Relaxed structures from a DFT study of acetylacetone (enol) adsorbed on bare cubic TaN(100), distorted

They can include metastable forms and reference structures, such as a clean host or a free molecule. Learned potentials proposed many of the starting structures, and made any amorphous part.

A slab (C5H8N48O2Ta48), relaxed in r2SCAN+rVV10 with the first 32 atoms held:
111
Lattice="12.4087 0 0 0 12.4087 0 0 0 26" pbc="T T F"
N 0 0 5
N 3.102 0 5
N 6.204 0 5
N 9.306 0 5
Ta 1.551 1.551 5
Ta 4.653 1.551 5
Ta 7.755 1.551 5
Ta 10.858 1.551 5
N 0 3.102 5
N 3.102 3.102 5
N 6.204 3.102 5
N 9.306 3.102 5
Ta 1.551 4.653 5
Ta 4.653 4.653 5
Ta 7.755 4.653 5
Ta 10.858 4.653 5
N 0 6.204 5
N 3.102 6.204 5
N 6.204 6.204 5
N 9.306 6.204 5
Ta 1.551 7.755 5
Ta 4.653 7.755 5
Ta 7.755 7.755 5
Ta 10.858 7.755 5
N 0 9.306 5
N 3.102 9.306 5
N 6.204 9.306 5
N 9.306 9.306 5
Ta 1.551 10.858 5
Ta 4.653 10.858 5
Ta 7.755 10.858 5
Ta 10.858 10.858 5
Ta 2.898 0.012 7.148
N 4.645 1.366 7.134
N 10.851 1.359 7.126
N 1.559 1.731 7.11
N 7.782 1.723 7.14
Ta 3.306 3.102 7.066
Ta 9.482 3.098 7.12
N 1.547 4.455 7.082
N 7.779 4.471 7.141
N 4.671 4.824 7.11
N 10.861 4.824 7.122
Ta 9.153 6.203 7.121
N 4.649 7.552 7.121
N 10.855 7.573 7.145
N 1.624 7.917 7.114
N 7.775 7.929 7.13
Ta 3.314 9.298 7.131
Ta 9.484 9.297 7.111
N 1.619 10.671 7.106
N 7.779 10.676 7.134
N 10.845 11.022 7.138
N 4.641 11.053 7.118
Ta 9.147 12.401 7.118
Ta 0.151 6.198 7.222
Ta 2.92 6.169 7.158
Ta 6.085 9.306 7.222
Ta 12.344 9.298 7.214
Ta 0.146 12.397 7.203
Ta 6.322 0.01 7.261
Ta 6.071 3.098 7.275
Ta 12.312 3.086 7.285
Ta 6.329 6.183 7.267
Ta 7.671 1.478 9.23
Ta 10.974 1.633 9.223
N 3.101 3.06 9.157
Ta 10.971 4.568 9.226
Ta 7.667 4.731 9.232
Ta 7.674 7.705 9.22
Ta 1.444 7.837 9.229
Ta 4.756 7.806 9.218
Ta 11.004 7.853 9.245
Ta 10.996 10.739 9.239
Ta 1.443 10.776 9.217
Ta 4.754 10.81 9.215
Ta 7.662 10.913 9.225
Ta 1.488 1.549 9.328
Ta 4.748 1.626 9.29
Ta 4.703 4.593 9.343
Ta 1.563 4.673 9.255
N 3.11 6.255 9.331
N 3.103 12.371 9.289
N 9.336 3.103 9.373
N 9.311 6.205 9.359
N 3.132 9.31 9.411
N 9.323 9.299 9.363
N 9.301 12.399 9.352
N 6.322 3.115 9.641
N 12.39 6.213 9.581
N 12.365 12.377 9.562
N 0.044 3.132 9.686
N 6.148 6.21 9.677
N 6.273 9.306 9.67
N 6.148 12.403 9.696
N 0.026 9.305 9.94
O 1.98 1.72 11.342
O 2.305 4.376 11.338
C 3.817 4.167 11.429
H 1.91 3.507 11.581
C 3.257 1.651 11.761
C 4.104 2.738 11.755
H 3.334 11.92 11.817
H 5.064 2.584 12.242
H 4.046 6.136 12.265
C 3.628 0.365 12.435
C 4.284 5.102 12.527
H 5.369 5.028 12.639
H 4.695 0.306 12.651
H 3.07 0.289 13.373
H 3.817 4.875 13.493

A slab (C5H8N48O2Ta48), relaxed in r2SCAN+rVV10 with the first 32 atoms held:
111
Lattice="12.4087 0 0 0 12.4087 0 0 0 26" pbc="T T F"
N 0 0 5
N 3.102 0 5
N 6.204 0 5
N 9.306 0 5
Ta 1.551 1.551 5
Ta 4.653 1.551 5
Ta 7.755 1.551 5
Ta 10.858 1.551 5
N 0 3.102 5
N 3.102 3.102 5
N 6.204 3.102 5
N 9.306 3.102 5
Ta 1.551 4.653 5
Ta 4.653 4.653 5
Ta 7.755 4.653 5
Ta 10.858 4.653 5
N 0 6.204 5
N 3.102 6.204 5
N 6.204 6.204 5
N 9.306 6.204 5
Ta 1.551 7.755 5
Ta 4.653 7.755 5
Ta 7.755 7.755 5
Ta 10.858 7.755 5
N 0 9.306 5
N 3.102 9.306 5
N 6.204 9.306 5
N 9.306 9.306 5
Ta 1.551 10.858 5
Ta 4.653 10.858 5
Ta 7.755 10.858 5
Ta 10.858 10.858 5
Ta 2.902 0.006 7.14
Ta 9.156 0.017 7.134
N 4.63 1.354 7.105
N 10.884 1.38 7.108
N 1.56 1.738 7.113
N 7.741 1.711 7.107
Ta 3.306 3.083 7.148
Ta 9.467 3.086 7.072
N 1.565 4.442 7.119
N 7.755 4.489 7.123
N 4.608 4.818 7.116
N 10.858 4.805 7.147
Ta 2.889 6.179 7.149
Ta 9.161 6.2 7.122
N 4.596 7.558 7.104
N 10.857 7.582 7.139
N 1.605 7.935 7.098
N 7.771 7.923 7.146
Ta 9.458 9.301 7.114
N 1.607 10.669 7.105
N 7.771 10.688 7.133
N 4.627 11.045 7.112
N 10.849 11.023 7.147
Ta 6.072 3.085 7.222
Ta 0.143 6.19 7.215
Ta 6.287 6.204 7.229
Ta 3.326 9.306 7.15
Ta 6.063 9.297 7.192
Ta 12.326 9.306 7.226
Ta 0.145 12.407 7.224
Ta 6.316 0.01 7.266
Ta 12.276 3.101 7.314
Ta 1.457 1.524 9.214
Ta 4.766 1.525 9.217
N 9.257 3.148 9.164
Ta 1.449 4.645 9.218
Ta 4.784 4.764 9.235
Ta 7.624 7.65 9.245
Ta 4.773 7.687 9.225
Ta 1.444 7.817 9.213
Ta 10.985 7.871 9.237
Ta 10.992 10.741 9.245
Ta 1.443 10.786 9.22
Ta 4.775 10.926 9.22
Ta 7.657 10.97 9.229
Ta 7.736 1.515 9.342
Ta 10.893 1.63 9.292
N 3.137 3.105 9.34
Ta 7.643 4.755 9.268
N 9.296 6.226 9.324
N 9.317 9.301 9.347
N 9.335 12.37 9.332
Ta 10.918 4.552 9.375
N 3.068 6.21 9.384
N 3.143 9.309 9.359
N 3.07 12.4 9.381
N 6.203 3.12 9.532
N 12.373 6.212 9.55
N 6.241 9.316 9.55
N 12.368 12.393 9.573
N 0.091 3.07 9.721
N 6.188 0.026 9.798
N 6.177 6.23 9.948
N 0.043 9.297 9.893
O 10.154 1.806 11.347
O 10.447 4.407 11.377
C 8.634 1.962 11.453
H 10.52 2.674 11.639
C 8.341 3.372 11.834
C 9.172 4.463 11.835
H 9.119 6.6 11.929
H 7.374 3.515 12.309
H 8.485 12.378 12.253
C 8.212 0.988 12.539
C 8.826 5.74 12.538
H 7.127 1.02 12.662
H 7.762 5.806 12.768
H 8.682 1.212 13.504
H 9.395 5.798 13.47

A slab (C5H8N48O2Ta48), relaxed in r2SCAN+rVV10 with the first 32 atoms held:
111
Lattice="12.4087 0 0 0 12.4087 0 0 0 26" pbc="T T F"
N 0 0 5
N 3.102 0 5
N 6.204 0 5
N 9.306 0 5
Ta 1.551 1.551 5
Ta 4.653 1.551 5
Ta 7.755 1.551 5
Ta 10.858 1.551 5
N 0 3.102 5
N 3.102 3.102 5
N 6.204 3.102 5
N 9.306 3.102 5
Ta 1.551 4.653 5
Ta 4.653 4.653 5
Ta 7.755 4.653 5
Ta 10.858 4.653 5
N 0 6.204 5
N 3.102 6.204 5
N 6.204 6.204 5
N 9.306 6.204 5
Ta 1.551 7.755 5
Ta 4.653 7.755 5
Ta 7.755 7.755 5
Ta 10.858 7.755 5
N 0 9.306 5
N 3.102 9.306 5
N 6.204 9.306 5
N 9.306 9.306 5
Ta 1.551 10.858 5
Ta 4.653 10.858 5
Ta 7.755 10.858 5
Ta 10.858 10.858 5
Ta 9.159 0.018 7.126
N 4.641 1.359 7.127
N 10.863 1.39 7.141
N 1.603 1.734 7.108
N 7.755 1.728 7.136
Ta 3.308 3.107 7.122
Ta 9.455 3.109 7.116
N 1.602 4.48 7.109
N 7.75 4.481 7.142
N 10.864 4.825 7.146
N 4.641 4.855 7.125
Ta 9.158 6.189 7.139
N 4.641 7.555 7.053
N 10.839 7.585 7.142
N 1.609 7.944 7.103
N 7.774 7.916 7.105
Ta 6.03 9.311 7.127
Ta 9.463 9.32 7.112
N 1.603 10.674 7.1
N 7.766 10.714 7.124
N 10.854 11.039 7.131
N 4.644 11.069 7.067
Ta 0.157 0 7.192
Ta 6.065 3.105 7.245
Ta 12.332 3.106 7.237
Ta 0.153 6.213 7.193
Ta 2.911 6.214 7.166
Ta 3.322 9.309 7.179
Ta 12.333 9.305 7.215
Ta 2.908 12.406 7.162
Ta 6.324 6.228 7.3
Ta 6.335 12.391 7.314
Ta 7.682 1.482 9.23
Ta 1.444 1.626 9.226
Ta 4.749 1.579 9.228
Ta 10.988 1.661 9.237
Ta 1.443 4.588 9.227
Ta 4.742 4.593 9.225
Ta 10.983 4.551 9.243
Ta 7.686 4.699 9.237
Ta 1.436 7.827 9.218
Ta 10.998 7.861 9.233
N 6.309 9.31 9.232
Ta 1.441 10.786 9.216
Ta 10.999 10.753 9.225
Ta 7.672 7.643 9.262
Ta 4.735 7.802 9.344
N 9.344 9.301 9.312
Ta 4.723 10.806 9.272
Ta 7.699 10.94 9.346
N 3.076 12.403 9.347
N 9.342 0.005 9.358
N 3.131 3.096 9.423
N 9.319 3.1 9.389
N 3.081 6.214 9.351
N 9.329 6.194 9.385
N 3.09 9.301 9.386
N 12.391 0.01 9.552
N 12.386 6.199 9.56
N 6.132 0.026 9.68
N 6.262 3.093 9.665
N 6.135 6.151 9.659
N 0.029 3.107 9.908
N 0.027 9.309 9.914
C 5.139 8.627 11.445
O 4.935 10.146 11.364
O 7.571 10.485 11.372
H 5.791 10.543 11.642
C 6.565 8.354 11.805
C 7.639 9.215 11.819
H 9.778 9.165 11.905
H 6.721 7.404 12.308
H 3.156 8.409 12.254
C 4.183 8.15 12.521
C 8.919 8.866 12.513
H 4.244 7.061 12.608
H 8.986 7.802 12.741
H 8.978 9.432 13.448
H 4.405 8.587 13.502

A slab (C5H8N48O2Ta48), relaxed in r2SCAN+rVV10 with the first 32 atoms held:
111
Lattice="12.4087 0 0 0 12.4087 0 0 0 26" pbc="T T F"
N 0 0 5
N 3.102 0 5
N 6.204 0 5
N 9.306 0 5
Ta 1.551 1.551 5
Ta 4.653 1.551 5
Ta 7.755 1.551 5
Ta 10.858 1.551 5
N 0 3.102 5
N 3.102 3.102 5
N 6.204 3.102 5
N 9.306 3.102 5
Ta 1.551 4.653 5
Ta 4.653 4.653 5
Ta 7.755 4.653 5
Ta 10.858 4.653 5
N 0 6.204 5
N 3.102 6.204 5
N 6.204 6.204 5
N 9.306 6.204 5
Ta 1.551 7.755 5
Ta 4.653 7.755 5
Ta 7.755 7.755 5
Ta 10.858 7.755 5
N 0 9.306 5
N 3.102 9.306 5
N 6.204 9.306 5
N 9.306 9.306 5
Ta 1.551 10.858 5
Ta 4.653 10.858 5
Ta 7.755 10.858 5
Ta 10.858 10.858 5
N 4.773 10.97 7.047
N 4.614 1.379 7.133
N 10.796 1.368 7.103
N 1.613 1.639 7.136
N 7.817 1.755 7.103
Ta 3.245 3.128 7.103
N 1.559 4.486 7.146
N 7.797 4.483 7.102
N 10.807 4.837 7.108
N 4.656 4.853 7.148
Ta 2.97 6.223 7.112
N 10.794 7.553 7.113
N 4.628 7.719 7.12
N 1.55 7.936 7.131
N 7.737 7.978 7.082
Ta 9.492 9.309 7.146
Ta 3.169 9.45 7.145
N 1.412 10.71 7.132
N 7.753 10.665 7.094
N 10.814 11.036 7.101
Ta 3.036 12.251 7.149
Ta 6.112 3.112 7.219
Ta 9.528 3.102 7.16
Ta 12.268 3.083 7.183
Ta 0.077 6.203 7.229
Ta 6.348 6.248 7.194
Ta 9.083 6.232 7.154
Ta 12.209 9.286 7.187
Ta 6.382 12.403 7.187
Ta 9.076 12.397 7.157
Ta 0.054 0.005 7.263
Ta 6.094 9.342 7.431
Ta 1.436 1.434 9.233
Ta 10.981 1.474 9.225
Ta 4.779 1.694 9.234
Ta 7.63 1.667 9.216
Ta 4.779 4.531 9.242
Ta 7.634 4.546 9.215
Ta 10.971 4.741 9.223
Ta 1.422 4.778 9.239
Ta 1.404 7.648 9.229
Ta 7.69 7.719 9.2
Ta 10.965 7.661 9.225
Ta 10.966 10.937 9.224
Ta 1.422 10.966 9.242
N 9.29 0.038 9.335
N 3.106 3.114 9.344
N 3.07 6.198 9.346
N 3.006 9.285 9.316
N 9.332 9.299 9.323
N 3.102 0.033 9.356
N 9.348 3.111 9.365
N 9.267 6.176 9.399
Ta 7.627 10.814 9.383
N 6.172 0.075 9.457
N 0.041 3.104 9.525
N 6.169 6.187 9.474
Ta 4.669 7.855 9.501
N 12.401 9.301 9.534
Ta 4.697 10.806 9.457
N 6.264 9.232 9.695
N 12.376 0.008 9.913
N 12.381 6.201 9.931
N 6.218 3.108 9.953
O 4.503 7.73 11.414
O 7.709 10.93 11.384
C 4.585 10.756 11.587
H 2.548 11.494 11.733
H 4.922 8.421 11.947
H 2.717 9.747 11.931
C 3.192 10.71 12.164
C 6.999 10.787 12.459
C 5.599 10.711 12.553
H 3.169 10.84 13.252
H 8.564 9.944 13.636
H 5.273 10.658 13.593
C 7.828 10.749 13.707
H 8.393 11.681 13.799
H 7.227 10.608 14.603

A slab (C5H8N48O2Ta48), relaxed in rev-vdW-DF2 with the first 32 atoms held:
111
Lattice="12.4534 0 0 0 12.4534 0 0 0 26.0936" pbc="T T F"
N 0 0 5.018
N 3.113 0 5.018
N 6.226 0 5.018
N 9.339 0 5.018
Ta 1.557 1.557 5.018
Ta 4.67 1.557 5.018
Ta 7.783 1.557 5.018
Ta 10.897 1.557 5.018
N 0 3.113 5.018
N 3.113 3.113 5.018
N 6.226 3.113 5.018
N 9.339 3.113 5.018
Ta 1.557 4.67 5.018
Ta 4.67 4.67 5.018
Ta 7.783 4.67 5.018
Ta 10.897 4.67 5.018
N 0 6.226 5.018
N 3.113 6.226 5.018
N 6.226 6.226 5.018
N 9.339 6.226 5.018
Ta 1.557 7.783 5.018
Ta 4.67 7.783 5.018
Ta 7.783 7.783 5.018
Ta 10.897 7.783 5.018
N 0 9.339 5.018
N 3.113 9.339 5.018
N 6.226 9.339 5.018
N 9.339 9.339 5.018
Ta 1.557 10.897 5.018
Ta 4.67 10.897 5.018
Ta 7.783 10.897 5.018
Ta 10.897 10.897 5.018
N 1.56 1.721 7.142
Ta 3.292 3.116 7.108
N 1.549 4.494 7.126
N 4.693 4.832 7.118
Ta 2.94 0.004 7.171
Ta 9.178 0 7.161
N 4.664 1.382 7.154
N 10.889 1.376 7.154
N 7.798 1.728 7.166
Ta 9.505 3.111 7.17
N 7.794 4.49 7.165
N 10.897 4.837 7.151
Ta 2.962 6.205 7.183
Ta 9.182 6.219 7.164
N 4.666 7.605 7.162
N 10.886 7.602 7.16
N 1.589 7.947 7.161
N 7.803 7.952 7.159
Ta 3.285 9.336 7.161
Ta 9.504 9.334 7.161
Ta 12.346 9.333 7.25
N 1.58 10.715 7.154
N 7.804 10.725 7.161
N 4.662 11.072 7.159
N 10.881 11.065 7.159
Ta 6.34 0.009 7.274
Ta 6.098 3.111 7.297
Ta 12.348 3.101 7.29
Ta 0.132 6.221 7.264
Ta 6.347 6.212 7.276
Ta 6.12 9.339 7.254
Ta 0.127 12.45 7.257
N 3.084 3.072 9.205
Ta 7.713 1.511 9.273
Ta 4.738 1.633 9.332
Ta 10.977 1.591 9.264
Ta 10.982 4.628 9.266
Ta 1.557 4.706 9.309
Ta 7.707 4.725 9.273
Ta 1.479 7.771 9.267
Ta 4.768 7.846 9.271
Ta 7.714 7.768 9.268
Ta 10.988 7.82 9.268
Ta 4.765 10.837 9.266
Ta 10.987 10.839 9.267
Ta 1.473 10.902 9.256
Ta 7.701 10.922 9.273
Ta 1.503 1.512 9.37
N 9.363 3.114 9.432
Ta 4.682 4.613 9.377
N 9.338 6.229 9.427
N 3.127 6.276 9.4
N 3.127 9.343 9.432
N 9.355 9.336 9.435
N 3.124 12.415 9.358
N 9.33 12.444 9.42
N 0.028 3.126 9.639
N 6.185 -0.001 9.681
N 6.314 3.13 9.655
N 6.185 6.231 9.663
N 12.427 6.229 9.663
N 0.034 9.332 9.726
N 6.282 9.341 9.721
N 12.4 12.426 9.655
O 1.983 1.73 11.4
O 2.29 4.377 11.397
C 3.811 4.185 11.474
H 1.908 3.476 11.608
C 3.274 1.66 11.809
C 4.121 2.756 11.79
H 3.341 11.961 11.908
H 5.092 2.611 12.275
H 4.027 6.168 12.316
C 3.649 0.381 12.504
C 4.279 5.128 12.573
H 4.727 0.321 12.706
H 5.373 5.064 12.68
H 3.104 0.329 13.461
H 3.817 4.891 13.549

A slab (C5H8N48O2Ta48), relaxed in vdW-DF2 with the first 32 atoms held:
111
Lattice="12.7711 0 0 0 12.7711 0 0 0 26.7592" pbc="T T F"
N 0 0 5.146
N 3.193 0 5.146
N 6.385 0 5.146
N 9.578 0 5.146
Ta 1.596 1.596 5.146
Ta 4.789 1.596 5.146
Ta 7.981 1.596 5.146
Ta 11.175 1.596 5.146
N 0 3.193 5.146
N 3.193 3.193 5.146
N 6.385 3.193 5.146
N 9.578 3.193 5.146
Ta 1.596 4.789 5.146
Ta 4.789 4.789 5.146
Ta 7.981 4.789 5.146
Ta 11.175 4.789 5.146
N 0 6.385 5.146
N 3.193 6.385 5.146
N 6.385 6.385 5.146
N 9.578 6.385 5.146
Ta 1.596 7.981 5.146
Ta 4.789 7.981 5.146
Ta 7.981 7.981 5.146
Ta 11.175 7.981 5.146
N 0 9.578 5.146
N 3.193 9.578 5.146
N 6.385 9.578 5.146
N 9.578 9.578 5.146
Ta 1.596 11.175 5.146
Ta 4.789 11.175 5.146
Ta 7.981 11.175 5.146
Ta 11.175 11.175 5.146
N 4.754 1.388 7.318
N 11.126 1.502 7.333
Ta 3.447 3.182 7.316
Ta 9.651 3.331 7.34
N 1.632 4.616 7.336
N 11.274 4.937 7.349
N 4.775 4.963 7.304
Ta 9.507 6.246 7.332
N 4.73 7.776 7.326
N 1.658 8.179 7.334
Ta 9.637 9.713 7.337
N 1.645 11.014 7.328
N 4.736 11.341 7.324
Ta 9.51 12.627 7.33
Ta 0.186 0.041 7.377
Ta 2.943 0.028 7.372
N 8.042 1.679 7.357
N 1.642 1.806 7.368
Ta 6.218 3.168 7.44
N 7.896 4.636 7.408
Ta 0.184 6.41 7.401
Ta 2.958 6.393 7.37
N 11.119 7.888 7.354
N 8.033 8.078 7.356
Ta 6.193 9.544 7.411
Ta 3.436 9.562 7.38
N 7.882 11.012 7.393
N 11.277 11.322 7.362
Ta 12.751 3.195 7.529
Ta 6.423 6.355 7.521
Ta 12.726 9.585 7.512
Ta 6.431 12.752 7.512
N 3.229 3.161 9.434
Ta 7.851 1.417 9.549
Ta 7.836 7.83 9.546
Ta 11.313 8.142 9.54
Ta 1.437 11.067 9.54
Ta 4.937 11.294 9.549
N 3.196 12.765 9.549
Ta 4.945 1.512 9.558
Ta 11.372 1.76 9.561
N 9.66 3.181 9.581
Ta 1.52 4.713 9.612
Ta 11.343 4.652 9.583
Ta 7.788 4.942 9.614
N 3.178 6.399 9.558
N 9.525 6.379 9.588
Ta 4.952 7.817 9.559
Ta 1.434 8.128 9.55
N 3.175 9.597 9.579
N 9.596 9.571 9.607
Ta 11.298 11.041 9.555
Ta 7.832 11.3 9.58
N 9.549 12.736 9.596
Ta 1.518 1.743 9.732
Ta 4.822 4.794 9.665
N 12.75 0.024 9.759
N 6.469 3.167 9.815
N 12.742 6.412 9.785
N 6.403 9.559 9.784
N 6.369 6.391 10.311
N 0.002 9.599 10.297
N 6.378 12.748 10.309
N 12.693 3.245 10.354
O 2.06 1.834 11.727
O 2.348 4.592 11.704
C 3.933 4.345 11.837
H 1.911 3.835 12.148
C 3.334 1.817 12.235
C 4.163 2.916 12.24
H 3.472 12.436 12.357
H 5.114 2.774 12.746
H 4.128 6.343 12.67
C 4.354 5.311 12.95
C 3.678 0.541 12.979
H 5.435 5.24 13.103
H 4.723 0.52 13.291
H 3.041 0.462 13.865
H 3.852 5.093 13.9

A slab (C5H8N48O2Ta48), relaxed in rev-vdW-DF2 with the first 32 atoms held:
111
Lattice="12.4534 0 0 0 12.4534 0 0 0 26.0936" pbc="T T F"
N 0 0 5.018
N 3.113 0 5.018
N 6.226 0 5.018
N 9.339 0 5.018
Ta 1.557 1.557 5.018
Ta 4.67 1.557 5.018
Ta 7.783 1.557 5.018
Ta 10.897 1.557 5.018
N 0 3.113 5.018
N 3.113 3.113 5.018
N 6.226 3.113 5.018
N 9.339 3.113 5.018
Ta 1.557 4.67 5.018
Ta 4.67 4.67 5.018
Ta 7.783 4.67 5.018
Ta 10.897 4.67 5.018
N 0 6.226 5.018
N 3.113 6.226 5.018
N 6.226 6.226 5.018
N 9.339 6.226 5.018
Ta 1.557 7.783 5.018
Ta 4.67 7.783 5.018
Ta 7.783 7.783 5.018
Ta 10.897 7.783 5.018
N 0 9.339 5.018
N 3.113 9.339 5.018
N 6.226 9.339 5.018
N 9.339 9.339 5.018
Ta 1.557 10.897 5.018
Ta 4.67 10.897 5.018
Ta 7.783 10.897 5.018
Ta 10.897 10.897 5.018
N 7.81 4.487 7.14
N 10.868 4.85 7.147
N 7.781 7.982 7.129
N 7.79 10.71 7.117
N 4.686 11.039 7.093
N 10.877 11.077 7.14
N 4.656 1.385 7.162
N 10.873 1.377 7.151
N 1.582 1.711 7.17
N 7.812 1.728 7.15
Ta 3.255 3.121 7.153
Ta 9.528 3.112 7.184
Ta 12.333 3.112 7.23
N 1.576 4.52 7.166
N 4.673 4.846 7.159
Ta 6.366 6.246 7.222
Ta 9.159 6.232 7.176
Ta 2.993 6.256 7.167
N 10.865 7.605 7.154
N 4.686 7.658 7.158
N 1.552 7.953 7.157
Ta 9.512 9.349 7.17
Ta 12.306 9.333 7.233
Ta 3.259 9.354 7.161
N 1.535 10.723 7.151
Ta 2.984 12.417 7.17
Ta 6.363 12.415 7.248
Ta 9.146 12.441 7.176
Ta 0.103 0.002 7.262
Ta 6.123 3.111 7.252
Ta 0.097 6.231 7.26
Ta 6.09 9.371 7.362
Ta 7.752 7.73 9.236
Ta 1.462 1.493 9.272
Ta 10.983 1.548 9.263
Ta 7.701 1.614 9.256
Ta 4.763 1.671 9.27
Ta 4.767 4.581 9.265
Ta 7.715 4.614 9.252
Ta 1.46 4.743 9.272
Ta 10.981 4.694 9.262
Ta 1.459 7.701 9.263
Ta 10.988 7.75 9.268
Ta 10.985 10.914 9.255
Ta 1.457 10.977 9.257
N 3.109 0.022 9.393
N 9.335 0.03 9.387
N 3.103 3.121 9.419
N 3.102 6.207 9.406
N 3.054 9.335 9.356
N 9.382 9.328 9.397
Ta 7.689 10.88 9.397
N 6.198 0.076 9.528
N 9.382 3.114 9.456
N 6.217 6.201 9.523
N 9.322 6.204 9.454
Ta 4.712 7.848 9.515
Ta 4.729 10.86 9.473
N 0.03 3.119 9.63
N 0.017 9.334 9.611
N 6.3 9.277 9.625
N 12.411 0.011 9.767
N 6.262 3.121 9.806
N 12.421 6.22 9.795
O 4.582 7.775 11.446
O 7.765 10.97 11.408
C 4.643 10.815 11.626
H 2.592 11.538 11.772
H 4.977 8.505 11.964
H 2.773 9.781 11.968
C 3.246 10.752 12.205
C 7.061 10.904 12.5
C 5.655 10.828 12.598
H 3.224 10.88 13.302
H 5.323 10.815 13.646
H 8.62 10.106 13.735
C 7.897 10.937 13.749
H 8.487 11.868 13.774
H 7.291 10.873 14.659

A slab (C5H8N48O2Ta48), relaxed in vdW-DF2 with the first 32 atoms held:
111
Lattice="12.7711 0 0 0 12.7711 0 0 0 26.7592" pbc="T T F"
N 0 0 5.146
N 3.193 0 5.146
N 6.385 0 5.146
N 9.578 0 5.146
Ta 1.596 1.596 5.146
Ta 4.789 1.596 5.146
Ta 7.981 1.596 5.146
Ta 11.175 1.596 5.146
N 0 3.193 5.146
N 3.193 3.193 5.146
N 6.385 3.193 5.146
N 9.578 3.193 5.146
Ta 1.596 4.789 5.146
Ta 4.789 4.789 5.146
Ta 7.981 4.789 5.146
Ta 11.175 4.789 5.146
N 0 6.385 5.146
N 3.193 6.385 5.146
N 6.385 6.385 5.146
N 9.578 6.385 5.146
Ta 1.596 7.981 5.146
Ta 4.789 7.981 5.146
Ta 7.981 7.981 5.146
Ta 11.175 7.981 5.146
N 0 9.578 5.146
N 3.193 9.578 5.146
N 6.385 9.578 5.146
N 9.578 9.578 5.146
Ta 1.596 11.175 5.146
Ta 4.789 11.175 5.146
Ta 7.981 11.175 5.146
Ta 11.175 11.175 5.146
N 4.919 11.261 7.247
N 11.097 1.399 7.323
N 8.038 1.792 7.337
Ta 3.243 3.342 7.331
N 8.025 4.628 7.33
N 11.097 4.964 7.334
Ta 3.144 6.269 7.339
N 11.088 7.786 7.343
N 4.768 7.965 7.311
N 1.626 8.066 7.347
N 7.96 8.229 7.317
N 7.969 10.991 7.32
N 11.118 11.33 7.334
Ta 6.572 0.011 7.388
N 4.726 1.509 7.351
N 1.643 1.675 7.357
Ta 9.814 3.183 7.373
Ta 12.58 3.168 7.402
N 1.494 4.666 7.385
N 4.893 4.945 7.377
Ta 6.57 6.444 7.404
Ta 9.326 6.421 7.365
Ta 12.558 9.538 7.393
Ta 9.774 9.569 7.363
Ta 3.235 9.751 7.36
N 1.447 11.041 7.38
Ta 3.15 12.585 7.354
Ta 9.319 12.766 7.369
Ta 0.019 0.001 7.518
Ta 6.332 3.204 7.51
Ta 0.019 6.381 7.515
Ta 6.289 9.618 7.69
Ta 1.454 1.447 9.538
Ta 11.312 1.484 9.549
Ta 4.918 1.778 9.541
Ta 7.84 4.667 9.541
Ta 1.427 7.846 9.531
Ta 7.887 7.966 9.521
Ta 11.302 11.294 9.547
N 3.16 0.003 9.615
N 9.569 0.02 9.573
Ta 7.817 1.752 9.55
N 3.203 3.207 9.601
N 9.59 3.199 9.6
Ta 4.934 4.65 9.566
Ta 1.44 4.94 9.573
Ta 11.301 4.893 9.552
N 3.147 6.397 9.609
N 9.545 6.375 9.627
Ta 11.311 7.849 9.557
N 3.117 9.541 9.573
N 9.563 9.591 9.551
Ta 1.417 11.311 9.559
N 6.341 0.096 9.708
N 6.351 6.373 9.738
Ta 7.832 11.104 9.715
N 0.035 3.187 9.785
Ta 4.782 8.105 9.831
N 12.757 9.566 9.779
Ta 4.844 11.123 9.815
N 6.432 9.482 10.035
N 12.732 0.012 10.297
N 6.389 3.205 10.314
N 12.736 6.377 10.304
O 7.923 11.255 11.736
O 4.615 7.927 11.777
C 4.773 11.103 11.982
H 2.748 11.909 12.199
H 5.08 8.544 12.369
H 2.855 10.159 12.393
C 3.374 11.104 12.604
C 7.214 11.11 12.841
C 5.81 11.046 12.94
H 3.398 11.23 13.692
H 8.791 10.248 14.019
H 5.49 11.001 13.982
C 8.074 11.073 14.087
H 8.659 11.995 14.163
H 7.482 10.953 14.992
